Relaxed structures from a DFT study of the gas-phase ligand exchange Nb((CH3)3CN)(N(CH3)2)3 + BH3 → NbH((CH3)3CN)(N(CH3)2)2 + BH2N(CH3)2

They can include metastable forms and fragments. Learned potentials proposed many of the starting structures.

An intermediate (1 B, 10 C, 30 H, 4 N and 1 Nb atoms, singlet), relaxed in ωB97X-D3(BJ):
46
pbc="F F F"
Nb -0.215 0.073 0.615
C -0.753 0.883 -3.225
H -0.525 1.129 -4.274
H -1.393 1.677 -2.812
H -1.322 -0.059 -3.201
C 0.539 0.748 -2.405
C 1.409 -0.376 -2.985
H 0.878 -1.339 -2.935
H 2.348 -0.47 -2.42
H 1.659 -0.17 -4.038
C 1.315 2.074 -2.408
H 0.701 2.881 -1.98
H 1.603 2.357 -3.433
H 2.23 1.982 -1.801
N 0.182 0.422 -1.043
C -2.256 -1.756 1.677
H -3.336 -1.631 1.464
H -2.007 -1.072 2.506
H -2.101 -2.789 2.047
N -1.445 -1.476 0.509
C -1.736 -2.356 -0.601
H -1.108 -2.097 -1.463
H -1.542 -3.415 -0.338
H -2.797 -2.283 -0.91
C 1.411 -2.434 1.755
H 0.504 -2.497 2.369
H 1.307 -3.133 0.909
H 2.272 -2.75 2.373
N 1.595 -1.067 1.271
C 2.815 -0.959 0.473
H 2.93 0.07 0.107
H 3.702 -1.215 1.081
H 2.771 -1.637 -0.393
C -1.673 2.787 0.354
H -2.758 2.999 0.427
H -1.436 2.584 -0.698
H -1.137 3.708 0.659
N -1.306 1.656 1.186
C -1.647 1.909 2.575
H -1.104 2.788 2.975
H -2.731 2.105 2.688
H -1.395 1.053 3.216
B 1.469 0.03 2.361
H 1.338 1.096 1.704
H 0.376 -0.179 2.905
H 2.369 0.151 3.155

The reactants' complex (1 B, 10 C, 30 H, 4 N and 1 Nb atoms, singlet), relaxed in ωB97X-D3(BJ):
46
pbc="F F F"
Nb -0.189 -0.51 0.405
C 2.361 1.567 -1.678
H 2.684 2.441 -2.267
H 3.034 0.726 -1.901
H 2.455 1.814 -0.608
C 0.909 1.191 -2.009
C -0.025 2.347 -1.64
H 0.083 2.617 -0.58
H -1.075 2.065 -1.818
H 0.204 3.235 -2.249
C 0.772 0.883 -3.506
H 1.463 0.084 -3.807
H 0.993 1.784 -4.1
H -0.252 0.551 -3.737
N 0.558 -0.003 -1.232
C -2.65 -1.885 1.365
H -3.694 -1.536 1.25
H -2.246 -1.412 2.274
H -2.674 -2.978 1.528
N -1.856 -1.534 0.202
C -2.387 -2.081 -1.035
H -1.727 -1.833 -1.877
H -2.467 -3.182 -0.978
H -3.396 -1.677 -1.24
C 2.56 -1.336 1.471
H 2.802 -1.125 0.421
H 3.189 -0.698 2.119
H 2.822 -2.391 1.675
N 1.15 -1.093 1.725
C 0.755 -1.408 3.086
H -0.306 -1.166 3.253
H 0.904 -2.479 3.316
H 1.345 -0.82 3.815
C -2.194 1.676 1.101
H -2.732 1.812 2.06
H -2.791 1.009 0.461
H -2.141 2.665 0.607
N -0.87 1.121 1.322
C -0.067 1.969 2.186
H 0.088 2.971 1.74
H -0.559 2.118 3.166
H 0.921 1.518 2.358
B 1.001 -1.442 -1.643
H 0.409 -1.865 -2.618
H 0.624 -2.149 -0.666
H 2.212 -1.564 -1.716

An intermediate (1 B, 10 C, 30 H, 4 N and 1 Nb atoms, singlet), relaxed in ωB97X-D3(BJ):
46
pbc="F F F"
Nb -0.41 -0.435 0.226
C 2.294 1.903 -1.676
H 2.166 1.181 -2.497
H 2.718 2.832 -2.092
H 3.016 1.482 -0.957
C 0.949 2.174 -0.985
C 1.137 3.177 0.163
H 1.827 2.77 0.919
H 1.55 4.127 -0.211
H 0.173 3.384 0.652
C -0.069 2.717 -1.999
H 0.277 3.668 -2.435
H -1.04 2.885 -1.508
H -0.22 1.993 -2.815
N 0.441 0.936 -0.444
C 0.799 -3.22 -0.601
H 1.862 -3.019 -0.395
H 0.308 -3.502 0.339
H 0.723 -4.072 -1.3
N 0.154 -2.034 -1.167
C 0.787 -1.646 -2.43
H 0.275 -0.769 -2.845
H 0.723 -2.473 -3.161
H 1.845 -1.39 -2.268
C 0.108 -1.878 2.732
H 0.026 -1.438 3.745
H 0.712 -2.803 2.815
H -0.909 -2.166 2.418
N 0.691 -0.936 1.793
C 2.018 -0.505 2.178
H 2.408 0.211 1.443
H 2.01 -0.017 3.173
H 2.72 -1.36 2.239
C -3.514 -0.096 0.757
H -3.592 -1.03 0.184
H -4.024 0.701 0.179
H -4.08 -0.228 1.7
N -2.131 0.236 1.023
C -2.01 1.452 1.809
H -2.41 2.336 1.272
H -0.957 1.656 2.056
H -2.561 1.363 2.766
B -1.398 -2.096 -1.227
H -1.728 -0.894 -1.411
H -1.908 -2.785 -2.074
H -1.753 -2.39 -0.079

The reactants' complex (1 B, 10 C, 30 H, 4 N and 1 Nb atoms, singlet), relaxed in ωB97X-D3(BJ):
46
pbc="F F F"
Nb -0.476 -0.041 0.478
C 0.955 -0.527 -3.118
H 1.758 -0.535 -3.873
H -0.012 -0.449 -3.635
H 0.982 -1.485 -2.572
C 1.135 0.645 -2.142
C 2.458 0.492 -1.384
H 2.498 -0.471 -0.855
H 2.572 1.298 -0.642
H 3.307 0.54 -2.083
C 1.138 1.973 -2.908
H 0.216 2.09 -3.496
H 2 2.014 -3.593
H 1.203 2.821 -2.209
N 0.013 0.629 -1.196
C -2.26 -2.145 -0.847
H -1.961 -3.197 -1.011
H -1.96 -1.55 -1.72
H -3.363 -2.111 -0.776
N -1.645 -1.619 0.36
C -2.052 -2.327 1.56
H -1.538 -1.926 2.447
H -3.142 -2.247 1.73
H -1.799 -3.402 1.49
C 2.099 -0.123 2.097
H 1.765 0.915 2.239
H 2.25 -0.581 3.094
H 3.083 -0.099 1.591
N 1.123 -0.872 1.323
C 1.527 -2.255 1.139
H 0.763 -2.808 0.574
H 2.483 -2.328 0.585
H 1.674 -2.759 2.114
C -1.065 2.782 1.514
H -2.082 3.115 1.794
H -0.927 2.982 0.443
H -0.339 3.389 2.088
N -0.886 1.368 1.791
C -1.115 1.029 3.184
H -0.444 1.608 3.847
H -2.156 1.24 3.49
H -0.912 -0.038 3.368
B -1.408 1.16 -1.563
H -1.46 2.373 -1.65
H -1.9 0.581 -2.516
H -2.101 0.849 -0.553
